Relaxed structures from a DFT study of interstitial Cu at the coherent twin boundary on (111) in BN (F-43m)

They can include metastable forms and reference structures, such as a clean host or a free molecule. Learned potentials proposed many of the starting structures, and made any amorphous part.

A guest at one site (B192CuN192, charge +1), relaxed in r2SCAN:
385
Lattice="7.6573 -4.4209 0 0 8.8419 0 0 0 33.382" pbc="T T T"
N 7.65 -4.416 1.52
N 3.821 -2.205 1.52
N 6.373 -2.205 1.52
N 2.544 0.005 1.519
N 5.096 0.005 1.52
N 7.649 0.005 1.519
N 1.269 2.216 1.52
N 3.821 2.216 1.52
N 6.373 2.215 1.52
N 2.546 4.426 1.52
N 5.098 4.426 1.519
N 1.269 6.636 1.52
B 5.097 -2.941 2.031
B 7.649 -2.942 2.031
B 1.268 -0.732 2.032
B 3.819 -0.731 2.031
B 6.372 -0.731 2.031
B 2.544 1.479 2.031
B 5.096 1.479 2.032
B 7.649 1.479 2.032
B 1.268 3.69 2.03
B 3.822 3.691 2.03
B 6.374 3.689 2.031
B 2.544 5.9 2.032
N 5.095 -2.939 3.599
N 7.647 -2.941 3.599
N 3.816 -0.729 3.599
N 6.369 -0.729 3.598
N 2.543 1.481 3.599
N 5.094 1.481 3.601
N 7.647 1.479 3.601
N 1.267 3.692 3.598
N 3.822 3.693 3.598
N 6.372 3.69 3.6
N 2.543 5.901 3.601
N 1.266 8.11 3.601
B 6.37 -3.678 4.11
B 5.09 -1.464 4.107
B 7.646 -1.464 4.106
B 1.265 0.742 4.108
B 3.816 0.744 4.111
B 6.368 0.744 4.11
B 2.546 2.958 4.105
B 5.097 2.955 4.11
B 7.647 2.952 4.111
B 1.266 5.165 4.11
B 3.82 5.167 4.11
B 2.541 7.374 4.111
N 6.367 -3.677 5.68
N 5.084 -1.46 5.674
N 7.643 -1.461 5.671
N 1.264 0.743 5.678
N 3.814 0.745 5.685
N 6.365 0.744 5.683
N 2.549 2.962 5.669
N 5.096 2.956 5.683
N 7.645 2.95 5.684
N 1.265 5.166 5.683
N 3.82 5.169 5.683
N 2.538 7.374 5.686
B 3.814 -2.2 6.196
B 6.355 -2.194 6.174
B 2.537 0.003 6.191
B 5.087 0.009 6.194
B 7.641 0.011 6.186
B 1.273 2.227 6.163
B 3.822 2.222 6.186
B 6.368 2.214 6.196
B 2.547 4.435 6.185
B 5.093 4.43 6.194
B 7.643 4.422 6.188
B 1.263 6.636 6.198
N 6.343 -2.188 7.723
N 1.278 2.232 7.711
N 3.813 -2.199 7.778
N 2.534 0 7.772
N 5.083 0.011 7.774
N 7.639 0.015 7.763
N 3.823 2.222 7.76
N 6.366 2.211 7.775
N 2.548 4.441 7.76
N 5.089 4.428 7.772
N 7.637 4.421 7.763
N 1.261 6.635 7.78
B 7.618 -2.922 8.19
B 2.56 1.473 8.233
B 1.27 3.736 8.231
B 5.089 -2.937 8.285
B 3.811 -0.73 8.299
B 6.356 -0.718 8.283
B 5.088 1.478 8.294
B 7.641 1.479 8.298
B 3.817 3.694 8.291
B 6.357 3.681 8.277
B 2.546 5.907 8.299
B 1.251 8.102 8.287
N 7.606 -2.689 9.644
N 2.551 1.501 9.822
N 5.1 -2.934 9.881
N 3.801 -0.726 9.9
N 6.337 -0.687 9.885
N 5.071 1.471 9.893
N 7.64 1.464 9.902
N 6.32 3.639 9.862
N 3.819 3.695 9.888
N 1.294 3.779 9.853
N 2.562 5.896 9.897
N 1.255 8.044 9.899
B 1.288 2.351 9.976
B 3.823 -2.203 10.427
B 6.351 -2.143 10.356
B 2.539 0.001 10.422
B 5.077 0.013 10.426
B 7.636 0.008 10.426
B 6.339 2.148 10.434
B 3.821 2.23 10.417
B 2.571 4.443 10.426
B 5.082 4.429 10.423
B 1.288 6.579 10.437
B 7.562 4.018 10.49
Cu 0.627 1.136 11.159
N 3.836 -2.214 11.997
N 6.406 -2.233 11.987
N 2.59 0.005 12.035
N 5.113 -0.022 11.999
N 6.363 2.142 12.008
N 3.839 2.204 11.996
N 7.484 4.201 12.008
N 0.012 4.4 12.005
N 2.566 4.427 12.002
N 5.07 4.407 11.992
N 1.288 6.602 12.009
N 1.364 2.275 12.297
B 5.115 -1.49 12.528
B 3.877 0.733 12.54
B 6.381 0.698 12.537
B 5.106 2.923 12.53
B 1.291 5.136 12.538
B 6.328 5.095 12.536
B 3.825 5.157 12.53
B 2.564 7.349 12.546
B 7.651 2.846 12.576
B 0.025 2.963 12.614
B 2.617 2.987 12.579
B 1.534 0.843 12.769
N 5.118 -1.487 14.092
N 7.651 -1.473 14.146
N 3.852 0.731 14.104
N 6.392 0.716 14.101
N 5.122 2.936 14.095
N 2.604 2.96 14.148
N 1.291 5.138 14.101
N 6.392 5.137 14.092
N 3.844 5.152 14.096
N 0.013 7.329 14.118
N 2.565 7.352 14.099
N 1.3 0.705 14.185
B 3.845 -0.751 14.627
B 6.384 -0.746 14.648
B 5.127 1.464 14.631
B 3.859 3.685 14.65
B 6.395 3.663 14.63
B 0.012 5.866 14.64
B 2.568 5.877 14.629
B 5.116 5.884 14.625
B 7.656 -2.954 14.65
B 2.604 1.484 14.681
B 1.297 3.679 14.653
B 1.292 8.065 14.656
N 3.842 -0.748 16.18
N 6.386 -0.746 16.195
N 0.009 1.461 16.192
N 2.577 1.467 16.205
N 5.121 1.465 16.185
N 1.292 3.674 16.196
N 3.854 3.68 16.197
N 6.396 3.671 16.183
N 0.013 5.875 16.189
N 2.567 5.881 16.183
N 5.119 5.885 16.18
N 1.291 8.082 16.196
B 6.389 -2.22 16.717
B 2.569 -0.016 16.719
B 5.117 -0.009 16.715
B 1.289 2.202 16.72
B 3.853 2.206 16.724
B 6.396 2.198 16.713
B 0.011 4.408 16.72
B 2.57 4.412 16.718
B 5.123 4.413 16.716
B 1.29 6.613 16.718
B 3.842 6.62 16.709
B 0.012 8.826 16.716
N 6.392 -2.22 18.265
N 2.566 -0.011 18.265
N 5.115 -0.008 18.265
N 1.288 2.2 18.266
N 3.845 2.203 18.269
N 6.394 2.201 18.264
N 0.011 4.41 18.267
N 2.566 4.412 18.266
N 5.121 4.413 18.266
N 1.289 6.618 18.266
N 3.841 6.622 18.261
N 0.012 8.831 18.264
B 5.115 -1.483 18.789
B 1.288 0.726 18.79
B 3.841 0.728 18.792
B 6.392 0.728 18.79
B 0.01 2.938 18.792
B 2.565 2.939 18.791
B 5.119 2.94 18.792
B 1.288 5.147 18.792
B 3.842 5.149 18.79
B 6.393 5.149 18.791
B 0.012 7.357 18.79
B 2.565 7.357 18.79
N 5.114 -1.481 20.34
N 1.286 0.728 20.34
N 3.839 0.729 20.341
N 6.391 0.729 20.341
N 0.01 2.939 20.341
N 2.563 2.939 20.341
N 5.116 2.94 20.342
N 1.286 5.149 20.342
N 3.839 5.15 20.34
N 6.392 5.15 20.341
N 0.01 7.36 20.341
N 2.563 7.36 20.34
B 3.838 -0.745 20.864
B 6.39 -0.744 20.864
B 0.01 1.466 20.865
B 2.562 1.466 20.865
B 5.114 1.466 20.865
B 1.286 3.676 20.865
B 3.839 3.677 20.864
B 6.391 3.677 20.865
B 0.009 5.887 20.865
B 2.562 5.887 20.864
B 5.115 5.887 20.864
B 1.286 8.097 20.864
N 3.836 -0.743 22.417
N 6.389 -0.743 22.417
N 0.008 1.467 22.417
N 2.56 1.468 22.417
N 5.112 1.468 22.417
N 1.284 3.678 22.417
N 3.836 3.678 22.417
N 6.389 3.678 22.417
N 0.008 5.888 22.417
N 2.56 5.888 22.417
N 5.113 5.889 22.417
N 1.284 8.099 22.417
B 6.388 -2.216 22.939
B 2.559 -0.006 22.939
B 5.112 -0.006 22.939
B 1.283 2.205 22.939
B 3.836 2.205 22.939
B 6.388 2.205 22.939
B 0.007 4.415 22.939
B 2.56 4.415 22.939
B 5.112 4.415 22.939
B 1.283 6.626 22.939
B 3.836 6.626 22.939
B 0.007 8.836 22.939
N 6.386 -2.215 24.493
N 2.558 -0.004 24.493
N 5.11 -0.004 24.493
N 1.281 2.206 24.493
N 3.834 2.206 24.493
N 6.386 2.206 24.493
N 0.005 4.417 24.493
N 2.558 4.417 24.493
N 5.11 4.417 24.493
N 1.281 6.627 24.493
N 3.834 6.627 24.493
N 0.005 8.838 24.493
B 5.109 -1.477 25.018
B 1.281 0.733 25.018
B 3.833 0.733 25.018
B 6.386 0.733 25.018
B 0.005 2.943 25.018
B 2.557 2.943 25.018
B 5.109 2.943 25.018
B 1.281 5.154 25.018
B 3.833 5.154 25.018
B 6.386 5.154 25.018
B 0.005 7.364 25.018
B 2.557 7.364 25.018
N 6.384 -3.686 26.587
N 2.555 -1.476 26.587
N 5.107 -1.476 26.587
N 1.279 0.735 26.587
N 3.831 0.735 26.587
N 6.383 0.735 26.587
N 0.002 2.945 26.587
N 2.555 2.945 26.587
N 5.107 2.945 26.587
N 1.279 5.155 26.587
N 3.831 5.156 26.587
N 0.002 7.366 26.587
B 3.831 -2.212 27.108
B 6.383 -2.212 27.108
B 0.002 -0.002 27.108
B 2.554 -0.002 27.108
B 5.107 -0.002 27.108
B 1.278 2.209 27.108
B 3.831 2.209 27.108
B 6.383 2.209 27.108
B 0.002 4.419 27.108
B 2.554 4.419 27.108
B 5.107 4.419 27.108
B 1.278 6.63 27.108
N 3.829 -2.211 28.666
N 6.381 -2.211 28.666
N 0 0 28.666
N 2.552 0 28.666
N 5.105 0 28.666
N 1.276 2.21 28.666
N 3.829 2.21 28.666
N 6.381 2.21 28.666
N 0 4.421 28.666
N 2.552 4.421 28.666
N 5.105 4.421 28.666
N 1.276 6.631 28.666
B 5.104 -2.947 29.183
B 1.276 -0.737 29.183
B 3.828 -0.737 29.183
B 6.38 -0.737 29.183
B -0.001 1.474 29.183
B 2.552 1.474 29.183
B 5.104 1.474 29.183
B 1.276 3.684 29.183
B 3.828 3.684 29.183
B 6.38 3.684 29.183
B -0.001 5.895 29.183
B 2.552 5.895 29.183
N 5.102 -2.946 30.744
N 7.655 -2.946 30.744
N 1.274 -0.735 30.744
N 3.826 -0.735 30.744
N 6.378 -0.735 30.744
N 2.55 1.475 30.744
N 5.102 1.475 30.744
N 7.655 1.475 30.744
N 1.274 3.686 30.744
N 3.826 3.686 30.744
N 6.379 3.686 30.744
N 2.55 5.896 30.744
B 6.378 -3.682 31.259
B 2.549 -1.472 31.259
B 5.102 -1.472 31.259
B 7.654 -1.472 31.259
B 1.273 0.739 31.259
B 3.825 0.739 31.259
B 6.378 0.739 31.259
B 2.549 2.949 31.259
B 5.102 2.949 31.259
B 7.654 2.949 31.259
B 1.273 5.16 31.259
B 3.826 5.16 31.259
N 6.376 -3.681 32.823
N 2.547 -1.47 32.823
N 5.1 -1.47 32.823
N 7.652 -1.47 32.823
N 1.271 0.74 32.823
N 3.823 0.74 32.823
N 6.376 0.74 32.823
N 2.547 2.951 32.823
N 5.1 2.951 32.823
N 7.652 2.95 32.823
N 1.271 5.161 32.823
N 3.824 5.161 32.823
B 7.652 -4.417 33.336
B 3.823 -2.207 33.336
B 6.375 -2.207 33.336
B 2.546 0.004 33.336
B 5.099 0.004 33.336
B 7.652 0.004 33.336
B 1.271 2.214 33.336
B 3.823 2.214 33.336
B 6.375 2.214 33.336
B 2.547 4.425 33.336
B 5.1 4.425 33.336
B 1.27 6.635 33.336

A guest at one site (B192CuN192, charge +1), relaxed in r2SCAN:
385
Lattice="7.6573 -4.4209 0 0 8.8419 0 0 0 33.382" pbc="T T T"
B 3.851 -2.22 0.007
B 6.414 -2.229 0.014
B 2.582 -0.081 0.012
B 5.187 -0.056 0.048
B 0.019 0.001 0.005
B 6.402 2.211 0.024
B 0.024 4.425 0.015
B 5.134 4.464 0.018
B 1.274 6.628 0.007
B 1.272 2.244 0.097
B 2.548 4.507 0.06
B 3.867 2.51 0.259
N 3.847 -2.199 1.573
N 6.403 -2.21 1.579
N 0.018 0.006 1.57
N 2.576 0.001 1.569
N 5.144 -0.006 1.593
N 1.271 2.207 1.626
N 6.4 2.215 1.578
N 0.023 4.426 1.579
N 5.122 4.441 1.582
N 2.566 4.478 1.629
N 1.288 6.644 1.574
N 3.868 2.218 1.668
B 5.124 -2.93 2.11
B 1.29 -0.731 2.102
B 3.854 -0.733 2.107
B 6.41 -0.738 2.117
B 0.008 1.473 2.127
B 2.557 1.47 2.129
B 5.147 1.469 2.134
B 1.29 3.703 2.132
B 6.401 3.693 2.105
B 0.022 5.902 2.107
B 2.566 5.925 2.13
B 3.844 3.74 2.163
N 5.12 -2.935 3.663
N 1.291 -0.727 3.658
N 3.847 -0.728 3.661
N 6.404 -0.733 3.667
N 0.009 1.476 3.673
N 2.567 1.477 3.671
N 5.131 1.477 3.675
N 1.291 3.695 3.675
N 3.846 3.705 3.685
N 6.397 3.692 3.659
N 0.018 5.902 3.661
N 2.568 5.918 3.676
B 6.394 -3.677 4.194
B 2.567 -1.459 4.195
B 5.122 -1.465 4.191
B 1.288 0.741 4.195
B 3.847 0.741 4.194
B 6.403 0.741 4.197
B 0.015 2.952 4.198
B 2.565 2.957 4.199
B 5.126 2.956 4.197
B 1.292 5.171 4.197
B 3.844 5.179 4.203
B 0.016 7.376 4.187
N 6.392 -3.678 5.743
N 2.566 -1.462 5.744
N 5.119 -1.465 5.742
N 1.289 0.743 5.744
N 3.843 0.744 5.743
N 6.398 0.743 5.744
N 0.014 2.953 5.745
N 2.566 2.954 5.744
N 5.12 2.955 5.744
N 1.29 5.167 5.744
N 3.842 5.17 5.748
N 0.014 7.376 5.739
B 3.841 -2.2 6.27
B 6.393 -2.204 6.268
B 0.012 0.006 6.267
B 2.565 0.008 6.269
B 5.119 0.007 6.268
B 1.288 2.216 6.269
B 3.842 2.217 6.268
B 6.396 2.217 6.268
B 0.014 4.428 6.27
B 2.565 4.43 6.27
B 5.118 4.429 6.27
B 1.289 6.641 6.268
N 3.839 -2.203 7.819
N 6.391 -2.205 7.818
N 0.01 0.006 7.818
N 2.563 0.007 7.819
N 5.116 0.006 7.818
N 1.287 2.216 7.819
N 3.84 2.216 7.818
N 6.392 2.216 7.818
N 0.011 4.427 7.819
N 2.563 4.427 7.819
N 5.115 4.427 7.819
N 1.287 6.638 7.818
B 5.114 -2.941 8.347
B 1.286 -0.731 8.347
B 3.839 -0.73 8.347
B 6.391 -0.731 8.347
B 0.01 1.479 8.346
B 2.562 1.479 8.347
B 5.115 1.479 8.346
B 1.286 3.69 8.347
B 3.839 3.69 8.347
B 6.391 3.69 8.347
B 0.01 5.9 8.347
B 2.562 5.901 8.347
N 5.112 -2.943 9.911
N 1.283 -0.732 9.911
N 3.836 -0.732 9.912
N 6.388 -0.733 9.911
N 0.007 1.478 9.911
N 2.56 1.478 9.911
N 5.112 1.478 9.911
N 1.284 3.688 9.911
N 3.836 3.688 9.911
N 6.388 3.688 9.911
N 0.007 5.899 9.911
N 2.56 5.899 9.911
B 3.835 -2.206 10.436
B 6.388 -2.207 10.436
B 0.007 0.004 10.436
B 2.559 0.004 10.436
B 5.112 0.004 10.436
B 1.283 2.214 10.436
B 3.835 2.214 10.436
B 6.388 2.214 10.436
B 0.007 4.425 10.436
B 2.559 4.425 10.436
B 5.111 4.425 10.436
B 1.283 6.636 10.436
N 3.833 -2.208 11.99
N 6.385 -2.208 11.99
N 0.004 0.003 11.989
N 2.557 0.003 11.99
N 5.109 0.003 11.99
N 1.28 2.213 11.99
N 3.833 2.213 11.989
N 6.385 2.213 11.989
N 0.004 4.424 11.989
N 2.557 4.424 11.989
N 5.109 4.424 11.989
N 1.28 6.634 11.989
B 6.385 -3.682 12.51
B 2.556 -1.471 12.51
B 5.108 -1.471 12.51
B 1.28 0.739 12.51
B 3.832 0.739 12.51
B 6.385 0.739 12.51
B 0.004 2.95 12.51
B 2.556 2.95 12.51
B 5.108 2.95 12.51
B 1.28 5.16 12.51
B 3.832 5.16 12.51
B 0.004 7.371 12.51
N 6.382 -3.683 14.066
N 2.554 -1.473 14.066
N 5.106 -1.473 14.066
N 1.277 0.738 14.066
N 3.83 0.738 14.066
N 6.382 0.738 14.066
N 0.001 2.948 14.066
N 2.554 2.948 14.066
N 5.106 2.948 14.066
N 1.277 5.159 14.066
N 3.83 5.159 14.066
N 0.001 7.369 14.066
B 5.105 -2.947 14.585
B 1.277 -0.736 14.585
B 3.829 -0.736 14.585
B 6.382 -0.736 14.585
B 0 1.474 14.585
B 2.553 1.474 14.585
B 5.105 1.474 14.585
B 1.277 3.685 14.585
B 3.829 3.685 14.585
B 6.382 3.685 14.585
B 0 5.895 14.585
B 2.553 5.895 14.585
N 7.655 -2.948 16.144
N 3.827 -0.737 16.144
N 6.379 -0.737 16.144
N 2.551 1.473 16.144
N 5.103 1.473 16.144
N 7.655 1.473 16.144
N 1.274 3.683 16.144
N 3.827 3.683 16.144
N 6.379 3.683 16.144
N 2.551 5.894 16.144
N 5.103 5.894 16.144
N 1.274 8.104 16.144
B 6.379 -2.212 16.66
B 2.55 -0.001 16.66
B 5.102 -0.001 16.66
B 7.655 -0.001 16.66
B 1.274 2.209 16.66
B 3.826 2.209 16.66
B 6.379 2.209 16.66
B 2.55 4.42 16.66
B 5.102 4.42 16.66
B 7.655 4.42 16.66
B 1.274 6.63 16.66
B 3.826 6.63 16.66
N 6.376 -2.213 18.221
N 2.548 -0.002 18.222
N 5.1 -0.002 18.221
N 7.652 -0.002 18.222
N 1.271 2.208 18.222
N 3.824 2.208 18.222
N 6.376 2.208 18.221
N 2.548 4.419 18.222
N 5.1 4.419 18.222
N 7.652 4.419 18.221
N 1.271 6.629 18.221
N 3.824 6.629 18.222
B 5.099 -1.476 18.736
B 7.652 -1.476 18.736
B 1.271 0.734 18.737
B 3.823 0.734 18.737
B 6.375 0.734 18.736
B 2.547 2.945 18.737
B 5.099 2.945 18.736
B 7.652 2.945 18.736
B 1.271 5.155 18.736
B 3.823 5.155 18.736
B 6.375 5.155 18.736
B 2.547 7.366 18.736
N 5.097 -1.478 20.3
N 7.649 -1.478 20.3
N 1.268 0.733 20.3
N 3.821 0.733 20.3
N 6.373 0.733 20.3
N 2.544 2.943 20.3
N 5.097 2.943 20.3
N 7.649 2.943 20.3
N 1.268 5.154 20.3
N 3.821 5.154 20.3
N 6.373 5.154 20.3
N 2.544 7.364 20.3
B 7.649 -2.952 20.813
B 3.82 -0.741 20.813
B 6.372 -0.741 20.813
B 2.544 1.469 20.813
B 5.096 1.469 20.813
B 7.649 1.469 20.813
B 1.268 3.68 20.813
B 3.82 3.68 20.813
B 6.372 3.68 20.813
B 2.544 5.89 20.813
B 5.096 5.89 20.813
B 1.268 8.101 20.813
N 7.646 -2.953 22.379
N 3.818 -0.743 22.379
N 6.37 -0.743 22.378
N 2.542 1.468 22.379
N 5.094 1.468 22.379
N 7.646 1.468 22.378
N 1.265 3.679 22.379
N 3.818 3.678 22.379
N 6.37 3.678 22.379
N 2.541 5.889 22.379
N 5.094 5.889 22.378
N 1.265 8.099 22.379
B 6.369 -2.217 22.889
B 2.541 -0.006 22.89
B 5.093 -0.006 22.89
B 7.645 -0.005 22.889
B 1.264 2.204 22.89
B 3.817 2.204 22.89
B 6.37 2.205 22.89
B 2.541 4.415 22.89
B 5.093 4.415 22.89
B 7.645 4.414 22.89
B 1.264 6.626 22.89
B 3.817 6.625 22.89
N 6.365 -2.218 24.456
N 2.539 -0.009 24.458
N 5.091 -0.008 24.458
N 7.642 -0.005 24.456
N 1.261 2.203 24.457
N 3.816 2.203 24.458
N 6.368 2.204 24.459
N 2.538 4.414 24.457
N 5.092 4.414 24.458
N 7.643 4.413 24.458
N 1.261 6.624 24.458
N 3.815 6.623 24.458
B 5.089 -1.482 24.973
B 7.638 -1.479 24.968
B 1.26 0.727 24.971
B 3.815 0.728 24.972
B 6.365 0.731 24.972
B 2.538 2.94 24.97
B 5.093 2.94 24.972
B 7.643 2.939 24.975
B 3.815 5.15 24.972
B 1.26 5.151 24.972
B 6.368 5.151 24.973
B 2.538 7.357 24.972
N 7.63 -1.476 26.544
N 5.086 -1.484 26.559
N 1.257 0.724 26.552
N 3.814 0.724 26.555
N 6.361 0.731 26.558
N 2.536 2.939 26.551
N 5.093 2.94 26.555
N 7.641 2.938 26.564
N 1.257 5.15 26.556
N 3.815 5.147 26.555
N 6.367 5.151 26.558
N 2.536 7.352 26.554
B 1.243 2.206 27.045
B 6.36 -2.217 27.07
B 2.535 -0.021 27.059
B 5.088 -0.011 27.071
B 7.631 -0.003 27.062
B 3.819 2.2 27.059
B 6.365 2.203 27.076
B 2.535 4.413 27.06
B 5.095 4.414 27.065
B 7.641 4.411 27.075
B 1.259 6.621 27.075
B 3.812 6.616 27.07
N 6.357 -2.219 28.65
N 2.537 -0.029 28.62
N 7.626 0.001 28.637
N 1.229 2.212 28.587
N 3.822 2.197 28.628
N 2.532 4.414 28.632
N 5.098 4.413 28.637
N 3.813 6.611 28.644
N 5.09 -0.017 28.652
N 6.365 2.2 28.658
N 7.639 4.41 28.655
N 1.26 6.62 28.653
B 3.817 -0.765 29.144
B 2.52 1.449 29.061
B 1.227 3.691 29.101
B 3.831 3.684 29.113
B 7.626 -2.954 29.153
B 6.365 -0.751 29.17
B 5.096 1.45 29.16
B 7.643 1.47 29.172
B 6.366 3.671 29.171
B 2.535 5.885 29.165
B 5.09 5.88 29.165
B 1.261 8.092 29.164
N 2.344 1.538 30.519
N 7.603 -2.957 30.745
N 3.835 -0.817 30.717
N 1.211 3.729 30.714
N 3.809 3.692 30.687
N 2.539 5.885 30.749
N 1.265 8.102 30.745
N 6.382 -0.757 30.761
N 5.144 1.424 30.758
N 6.36 3.665 30.761
N 0.003 5.897 30.758
N 5.094 5.862 30.752
B 2.451 3.017 30.856
B 1.208 0.741 31.215
B 5.136 -1.541 31.289
B 7.642 -1.49 31.285
B 4.108 0.462 31.333
B 6.428 0.719 31.294
B 5.098 2.934 31.282
B 7.65 2.942 31.285
B 6.361 5.14 31.282
B 1.267 5.177 31.283
B 3.81 5.158 31.276
B 2.536 7.346 31.281
Cu 3.147 1.851 32.061
N 1.309 0.747 32.847
N 6.406 -3.686 32.858
N 5.155 -1.525 32.865
N 3.932 0.462 32.854
N 6.41 0.733 32.867
N 0.024 2.949 32.866
N 5.12 2.985 32.897
N 1.275 5.173 32.861
N 3.84 5.166 32.857
N 2.545 7.327 32.852
N 0.006 7.373 32.857
N 2.539 3.069 33.171
